Relaxed point defects in CdIn2GeN4 (I-42m)

Each is one defect in a periodic cell, named by the atoms that it adds and removes. Nearby atoms may have rearranged, and its site needn't be the most stable one. Unless it was free, the lattice is the bulk crystal's, which may come from another functional.

Cd in place of one In atom (Cd9Ge8In15N32, charge -1), relaxed in r2SCAN:
64
Lattice="-9.9397 0 0 0 -9.9397 0 -4.9699 -4.9699 9.2714" pbc="T T T"
Cd -9.938 -9.915 0.012
Cd -9.943 -4.99 0.013
Cd -4.969 -4.964 0
Cd -4.97 -0.002 0
N -1.457 -8.58 1.046
N -8.482 -6.326 1.045
N -6.371 -8.528 1.088
N -3.567 -6.375 1.089
N -1.409 -3.56 1.089
N -6.375 -3.549 1.092
N -8.529 -1.404 1.088
N -3.564 -1.417 1.092
In -7.457 -9.931 2.316
In -2.48 -9.935 2.307
Cd -9.939 -7.454 2.315
In -4.97 -7.451 2.316
In -7.462 -4.969 2.307
In -2.483 -4.973 2.317
In -9.939 -2.48 2.308
In -4.97 -2.483 2.312
N -11.019 -11.022 3.534
N -6.039 -11.019 3.531
N -3.89 -8.861 3.535
N -6.05 -6.044 3.535
N -8.861 -3.882 3.535
N -3.901 -3.887 3.531
N -8.809 -8.91 3.581
N -11.068 -5.996 3.58
Ge -9.922 -9.948 4.631
Ge -4.97 -9.937 4.631
Cd -12.402 -7.454 4.621
Cd -7.477 -7.45 4.624
Ge -9.961 -4.954 4.631
Ge -4.973 -4.967 4.631
Cd -7.45 -2.483 4.633
Cd -2.489 -2.483 4.633
N -8.856 -11.032 5.742
N -3.894 -11.014 5.735
N -11.01 -8.874 5.733
N -6.042 -8.86 5.732
N -8.869 -6.028 5.733
N -3.898 -6.045 5.732
N -11.024 -3.872 5.744
N -6.045 -3.889 5.736
In -9.94 -12.422 6.948
In -7.454 -9.939 6.943
In -9.939 -7.451 6.935
In -4.97 -7.452 6.948
In -12.426 -4.966 6.943
In -4.97 -12.421 6.96
In -12.423 -9.935 6.952
In -7.456 -4.966 6.953
N -13.489 -13.494 8.162
N -8.551 -13.508 8.153
N -6.391 -11.351 8.162
N -11.328 -11.336 8.152
N -13.504 -8.527 8.163
N -8.533 -8.53 8.159
N -11.345 -6.376 8.159
N -6.376 -6.378 8.162
Ge -12.415 -12.401 9.261
Ge -7.467 -12.441 9.262
Ge -7.455 -7.453 9.26
Ge -12.426 -7.45 9.259

Cd in place of one In atom (Cd9Ge8In15N32, charge +1, atomic moments summing to 1.3 μB), loosely relaxed in r2SCAN:
64
Lattice="-9.9397 0 0 0 -9.9397 0 -4.9699 -4.9699 9.2714" pbc="T T T"
Cd -9.876 -9.93 0.022
Cd -4.955 -9.925 0.007
Ge -2.472 -2.435 0.008
N -8.402 -6.191 0.921
N -6.384 -8.502 1.077
N -3.553 -6.371 1.094
N -6.326 -3.525 1.065
N -1.414 -3.54 1.085
N -8.521 -1.461 1.109
N -3.507 -1.329 1.122
Cd -9.99 -6.937 2.095
In -7.432 -9.946 2.24
N -10.289 -9.092 2.177
In -4.954 -7.463 2.303
In -7.404 -4.908 2.287
In -2.541 -4.893 2.312
In -9.949 -2.51 2.35
In -4.968 -2.416 2.292
In -2.392 -10.012 2.476
N -9.35 -9.266 3.14
N -6.08 -10.981 3.526
N -3.879 -8.865 3.525
N -6.041 -6.047 3.493
N -8.854 -3.921 3.538
N -3.973 -3.867 3.51
N -11.148 -5.956 3.596
N -11.14 -11.3 3.729
Ge -4.989 -9.919 4.62
Cd -2.484 -7.453 4.632
Cd -7.435 -7.364 4.626
Ge -9.971 -4.958 4.635
Ge -4.997 -4.963 4.619
Cd -7.45 -2.492 4.611
Ge -10.098 -10.123 4.707
Cd -2.627 -2.622 4.779
N -8.824 -11.008 5.721
N -11.035 -8.886 5.734
N -6.095 -8.805 5.672
N -8.88 -6.086 5.695
N -3.906 -6.024 5.713
N -6.073 -3.897 5.724
N -3.964 -10.991 5.763
N -11.009 -3.931 5.797
In -9.934 -12.428 6.913
In -7.47 -9.878 6.934
In -9.966 -7.462 6.946
In -4.986 -7.407 6.928
In -7.472 -4.976 6.932
In -5.014 -12.431 6.956
In -12.46 -9.946 6.955
In -12.444 -4.989 6.973
N -8.541 -13.506 8.142
N -11.302 -11.337 8.113
N -6.389 -11.3 8.15
N -13.495 -8.477 8.108
N -13.515 -13.478 8.165
N -8.521 -8.481 8.174
N -11.331 -6.361 8.18
N -6.356 -6.309 8.199
Ge -12.397 -12.385 9.217
Ge -7.506 -12.367 9.197
Cd -9.942 -9.917 9.234
Cd -4.98 -9.835 9.187
Ge -12.415 -7.455 9.253

Cd in place of one In atom (Cd9Ge8In15N32, atomic moments summing to 0.8 μB), relaxed in r2SCAN:
64
Lattice="-9.9397 0 0 0 -9.9397 0 -4.9699 -4.9699 9.2714" pbc="T T T"
Cd -9.938 -9.916 0.02
Ge -7.446 -7.446 -0.001
Cd -0.002 -4.984 0.004
Cd -4.97 -0.002 0
N -1.469 -8.572 1.058
N -6.371 -8.533 1.096
N -3.569 -6.377 1.089
N -8.49 -6.326 1.057
N -1.403 -3.559 1.083
N -6.372 -3.549 1.09
N -8.529 -1.399 1.091
N -3.563 -1.416 1.09
In -7.448 -9.937 2.323
In -2.491 -9.947 2.314
Cd -9.944 -7.465 2.313
In -4.97 -7.453 2.316
In -7.45 -4.961 2.307
In -2.495 -4.959 2.299
In -9.938 -2.48 2.307
In -4.97 -2.48 2.309
N -11.019 -11.025 3.533
N -6.036 -11.021 3.538
N -3.887 -8.857 3.539
N -6.05 -6.047 3.534
N -8.857 -3.882 3.53
N -3.897 -3.885 3.528
N -8.819 -8.907 3.575
N -11.071 -5.993 3.569
Cd -7.449 -12.422 4.638
Cd -2.492 -12.42 4.633
Ge -9.93 -9.953 4.633
Ge -4.965 -9.938 4.635
Cd -12.406 -7.459 4.625
Cd -7.47 -7.452 4.62
Ge -9.942 -4.951 4.629
Ge -4.971 -4.966 4.623
N -8.86 -11.031 5.745
N -3.892 -11.014 5.739
N -11.013 -8.871 5.732
N -6.042 -8.855 5.732
N -8.866 -6.036 5.727
N -3.889 -6.043 5.725
N -11.031 -3.882 5.736
N -6.038 -3.893 5.736
In -9.942 -12.425 6.946
In -7.454 -9.939 6.942
In -9.939 -7.452 6.938
In -4.966 -7.449 6.948
In -7.456 -4.968 6.945
In -4.969 -12.421 6.958
In -12.424 -9.936 6.953
In -12.427 -4.965 6.953
N -8.55 -13.511 8.149
N -13.498 -13.498 8.172
N -11.339 -11.343 8.16
N -6.386 -11.349 8.162
N -13.502 -8.524 8.166
N -8.53 -8.529 8.157
N -11.344 -6.375 8.158
N -6.369 -6.367 8.169
Ge -7.474 -12.432 9.251
Cd -9.94 -9.932 9.264
Ge -7.455 -7.454 9.258
Ge -12.422 -7.445 9.263
